Relaxed structures: Fm-3m ScS(100) on P212121 BaSiO3(001)

10 cells of ScS(100) on 5 of BaSiO3(001), with [011] along [110]; the film is strained by −2.0% and −4.0% in the plane and +0.9% along its normal. The learned potential PET-MAD placed the film on the substrate, for up to three pairs of terminations. DFT then relaxed up to 6 Å on each side of the interface, with the rest of the substrate held and the rest of the film rigid, and the same atoms of each slab alone.

The interface (30 Ba, 90 O, 50 S, 50 Sc and 30 Si atoms), relaxed in r2SCAN+rVV10:
250
Lattice="4.5694 5.5765 0 -13.7083 11.153 0 0 0 43.2" pbc="T T F"
O -1.097 2.272 6.737
O -5.666 7.848 6.737
O -1.097 7.848 6.737
O -10.235 13.425 6.737
O -5.666 13.425 6.737
Ba -3.311 3.793 7.027
Ba 1.258 3.793 7.027
Ba -7.881 9.37 7.027
Ba -3.311 9.37 7.027
Ba -7.881 14.946 7.027
O -5.672 5.154 7.524
O -1.102 5.154 7.524
O 3.467 5.154 7.524
O -10.241 10.731 7.524
O -5.672 10.731 7.524
Si -0.798 1.128 7.793
Si -5.368 6.704 7.793
Si -0.798 6.704 7.793
Si -9.937 12.281 7.793
Si -5.368 12.281 7.793
O 0.84 1.173 8.174
O -3.729 6.75 8.174
O 0.84 6.75 8.174
O -8.299 12.326 8.174
O -3.729 12.326 8.174
O -1.443 1.515 9.303
O -6.013 7.092 9.303
O -1.443 7.092 9.303
O -10.582 12.668 9.303
O -6.013 12.668 9.303
Si -7.636 7.233 9.622
Si -3.067 7.233 9.622
Si 1.502 7.233 9.622
Si -12.206 12.809 9.622
Si -7.636 12.809 9.622
O -3.364 3.227 9.811
O 1.205 3.227 9.811
O -7.934 8.804 9.811
O -3.364 8.803 9.811
O -7.934 14.38 9.811
Ba -1.025 4.535 10.477
Ba 3.545 4.535 10.477
Ba -10.164 10.111 10.477
Ba -5.594 10.111 10.477
Ba -1.025 10.111 10.477
O -3.41 6.241 10.826
O 1.159 6.241 10.826
O -12.549 11.817 10.826
O -7.98 11.817 10.826
O -3.41 11.817 10.826
O -1.158 3.43 12.861
O -10.297 9.006 12.861
O -5.727 9.006 12.861
O -1.158 9.006 12.861
O -10.297 14.583 12.861
Ba 1.054 1.756 13.184
Ba -8.085 7.333 13.184
Ba -3.515 7.333 13.184
Ba 1.054 7.333 13.184
Ba -8.085 12.909 13.184
O -5.74 6.024 13.771
O -1.171 6.024 13.771
O 3.398 6.024 13.771
O -10.31 11.601 13.771
O -5.74 11.601 13.771
Si -1.471 4.471 14.035
Si 3.098 4.471 14.035
Si -10.61 10.048 14.035
Si -6.041 10.048 14.035
Si -1.471 10.048 14.035
O -3.093 4.358 14.403
O 1.476 4.358 14.403
O -7.663 9.934 14.403
O -3.093 9.934 14.403
O -7.663 15.511 14.403
O -0.809 4.007 15.493
O -9.948 9.584 15.493
O -5.378 9.584 15.493
O -0.809 9.584 15.493
O -9.948 15.16 15.493
Si -3.756 3.893 15.862
Si 0.814 3.893 15.862
Si -8.325 9.47 15.862
Si -3.756 9.47 15.862
Si -8.325 15.046 15.862
O 1.114 2.341 16.125
O -8.025 7.917 16.125
O -3.456 7.917 16.125
O 1.114 7.917 16.125
O -8.025 13.494 16.125
Ba -1.231 1.032 16.712
Ba -5.8 6.609 16.712
Ba -1.231 6.609 16.712
Ba -10.369 12.185 16.712
Ba -5.8 12.185 16.712
O -3.443 4.935 17.035
O 1.127 4.935 17.035
O -12.581 10.512 17.035
O -8.012 10.512 17.035
O -3.443 10.512 17.035
O -10.3 13.3 18.996
O -0.978 2.078 19.143
O -5.542 13.262 19.076
O -5.686 7.586 19.206
O -1.065 7.611 19.155
Ba -3.316 3.758 19.396
Ba 1.29 3.807 19.377
Ba -7.919 9.296 19.37
Ba -3.377 9.282 19.385
Ba -7.837 14.964 19.371
O -5.744 10.638 19.845
O -5.71 4.956 19.998
O -10.212 10.727 19.979
O -1.089 5.035 20.083
O 3.539 5.092 20.095
Si -5.35 12.147 20.21
Si -9.895 12.289 20.168
Si -0.707 1.065 20.347
Si -5.415 6.493 20.341
Si -0.785 6.586 20.345
O -8.261 12.443 20.406
O -3.757 12.048 20.682
O 0.885 1.099 20.838
O -3.796 6.517 20.754
O 0.825 6.651 20.79
O -6.029 12.625 21.645
O -10.475 12.831 21.626
O -1.411 1.556 21.778
O -6.102 6.855 21.828
O -1.498 7.028 21.796
Si -7.668 12.753 21.953
O -3.325 3.304 22.141
O 1.31 3.406 22.105
Si -3.136 7.162 22.14
Si 1.545 7.31 22.141
O -3.443 8.728 22.149
Si -12.049 12.992 22.114
Si -7.746 7.02 22.154
O -8.004 8.596 22.214
O -7.916 14.323 22.224
Ba -5.755 9.963 22.739
Ba 3.659 4.509 22.849
Ba -1.074 9.921 22.84
Ba -10.137 9.992 22.806
Ba -0.957 4.497 22.865
O -8.052 11.564 22.923
O -3.436 6.224 23.415
O -3.579 11.603 23.359
O 1.279 6.442 23.461
O -12.17 12.22 23.503
Sc -3.506 6.228 25.529
Sc 1.443 6.649 25.555
S -8.815 8.23 25.648
S -3.769 8.744 25.638
Sc -3.892 11.348 25.59
Sc -11.824 12.681 25.567
S -9.274 13.147 25.628
S -0.625 1.352 25.738
S -3.318 3.631 25.662
S 1.714 4.104 25.68
S -5.978 5.843 25.747
S -1.029 6.369 25.749
S -6.433 10.855 25.704
S -11.498 10.223 25.753
Sc -6.283 8.336 26.086
Sc -1.256 8.877 26.126
Sc -8.951 10.705 26.106
Sc -6.758 13.314 26.073
Sc -0.805 3.854 26.151
Sc -9.465 15.61 26.17
Sc -3.758 8.665 28.349
Sc -0.589 1.376 28.399
Sc -3.31 3.626 28.368
Sc 1.717 4.171 28.374
Sc -6.032 5.852 28.396
S -3.532 6.144 28.352
Sc -1.027 6.402 28.403
S 1.479 6.684 28.357
Sc -8.791 8.103 28.355
Sc -11.514 10.307 28.399
Sc -6.485 10.883 28.375
S -3.975 11.171 28.361
S -11.775 12.815 28.362
Sc -9.258 13.095 28.366
S -6.269 8.367 28.523
S -1.248 8.916 28.54
S -9.006 10.602 28.544
S -6.731 13.378 28.527
S -0.796 3.89 28.552
S -9.473 15.601 28.566
S -0.564 1.395 31.065
S -3.305 3.626 31.065
Sc -0.792 3.905 31.065
S 1.721 4.183 31.065
S -6.047 5.856 31.065
Sc -3.534 6.135 31.065
S -1.021 6.414 31.065
Sc 1.492 6.693 31.065
S -8.789 8.087 31.065
Sc -6.276 8.366 31.065
S -3.762 8.645 31.065
Sc -1.249 8.923 31.065
S -11.53 10.318 31.065
Sc -9.017 10.596 31.065
S -6.504 10.875 31.065
Sc -3.991 11.154 31.065
Sc -11.759 12.827 31.065
S -9.246 13.106 31.065
Sc -6.733 13.385 31.065
Sc -9.474 15.615 31.065
S -0.795 3.898 33.615
S -3.537 6.128 33.615
S 1.489 6.686 33.615
S -6.279 8.359 33.615
S -1.252 8.917 33.615
S -9.02 10.59 33.615
S -3.994 11.147 33.615
S -11.762 12.82 33.615
S -6.736 13.378 33.615
S -9.477 15.608 33.615
Sc -0.566 1.388 33.734
Sc -3.307 3.619 33.734
Sc 1.719 4.176 33.734
Sc -6.049 5.849 33.734
Sc -1.023 6.407 33.734
Sc -8.791 8.08 33.734
Sc -3.764 8.638 33.734
Sc -11.532 10.311 33.734
Sc -6.506 10.868 33.734
Sc -9.248 13.099 33.734
Sc -0.797 3.899 36.083
Sc -3.539 6.13 36.083
Sc 1.488 6.687 36.083
Sc -6.28 8.36 36.083
Sc -1.254 8.918 36.083
Sc -9.022 10.591 36.083
Sc -3.995 11.149 36.083
Sc -11.764 12.822 36.083
Sc -6.737 13.379 36.083
Sc -9.479 15.61 36.083
S -0.569 1.389 36.453
S -3.31 3.62 36.453
S 1.716 4.178 36.453
S -6.052 5.851 36.453
S -1.026 6.408 36.453
S -8.793 8.081 36.453
S -3.767 8.639 36.453
S -11.535 10.312 36.453
S -6.509 10.87 36.453
S -9.251 13.1 36.453

The strained slab of Fm-3m ScS(100) alone (50 S and 50 Sc atoms), relaxed in r2SCAN+rVV10:
100
Lattice="4.5694 5.5765 0 -13.7083 11.153 0 0 0 24" pbc="T T F"
S -0.56 1.403 6.57
S -3.302 3.634 6.57
S 1.724 4.191 6.57
S -6.044 5.864 6.57
S -1.017 6.422 6.57
S -8.785 8.095 6.57
S -3.759 8.653 6.57
S -11.527 10.326 6.57
S -6.501 10.883 6.57
S -9.242 13.114 6.57
Sc -0.789 3.913 6.974
Sc -3.531 6.143 6.974
Sc 1.496 6.701 6.974
Sc -6.272 8.374 6.974
Sc -1.246 8.931 6.974
Sc -9.014 10.604 6.974
Sc -3.988 11.162 6.974
Sc -11.756 12.835 6.974
Sc -6.729 13.393 6.974
Sc -9.471 15.623 6.974
Sc -0.559 1.403 9.282
Sc -3.301 3.634 9.282
Sc 1.726 4.192 9.282
Sc -6.043 5.865 9.282
Sc -1.016 6.422 9.282
Sc -8.784 8.095 9.282
Sc -3.758 8.653 9.282
Sc -11.526 10.326 9.282
Sc -6.5 10.883 9.282
Sc -9.241 13.114 9.282
S -0.788 3.913 9.447
S -3.529 6.144 9.447
S 1.497 6.701 9.447
S -6.271 8.374 9.447
S -1.245 8.932 9.447
S -9.013 10.605 9.447
S -3.986 11.162 9.447
S -11.754 12.835 9.447
S -6.728 13.393 9.447
S -9.47 15.624 9.447
S -0.558 1.407 12.004
S -3.3 3.637 12.004
Sc -0.787 3.916 12.004
S 1.726 4.195 12.004
S -6.042 5.868 12.004
Sc -3.529 6.146 12.004
S -1.015 6.425 12.004
Sc 1.498 6.704 12.004
S -8.783 8.098 12.004
Sc -6.27 8.377 12.004
S -3.757 8.656 12.004
Sc -1.244 8.935 12.004
S -11.525 10.329 12.004
Sc -9.012 10.608 12.004
S -6.499 10.886 12.004
Sc -3.986 11.165 12.004
Sc -11.753 12.838 12.004
S -9.24 13.117 12.004
Sc -6.727 13.396 12.004
Sc -9.469 15.627 12.004
S -0.79 3.909 14.554
S -3.532 6.14 14.554
S 1.495 6.697 14.554
S -6.273 8.37 14.554
S -1.247 8.928 14.554
S -9.015 10.601 14.554
S -3.989 11.159 14.554
S -11.756 12.832 14.554
S -6.73 13.389 14.554
S -9.472 15.62 14.554
Sc -0.56 1.399 14.673
Sc -3.302 3.63 14.673
Sc 1.724 4.188 14.673
Sc -6.043 5.861 14.673
Sc -1.017 6.418 14.673
Sc -8.785 8.091 14.673
Sc -3.759 8.649 14.673
Sc -11.527 10.322 14.673
Sc -6.5 10.88 14.673
Sc -9.242 13.11 14.673
Sc -0.791 3.91 17.023
Sc -3.533 6.141 17.023
Sc 1.493 6.699 17.023
Sc -6.275 8.372 17.023
Sc -1.249 8.929 17.023
Sc -9.017 10.602 17.023
Sc -3.99 11.16 17.023
Sc -11.758 12.833 17.023
Sc -6.732 13.391 17.023
Sc -9.473 15.621 17.023
S -0.563 1.401 17.392
S -3.305 3.631 17.392
S 1.721 4.189 17.392
S -6.046 5.862 17.392
S -1.02 6.42 17.392
S -8.788 8.093 17.392
S -3.762 8.65 17.392
S -11.53 10.323 17.392
S -6.503 10.881 17.392
S -9.245 13.111 17.392
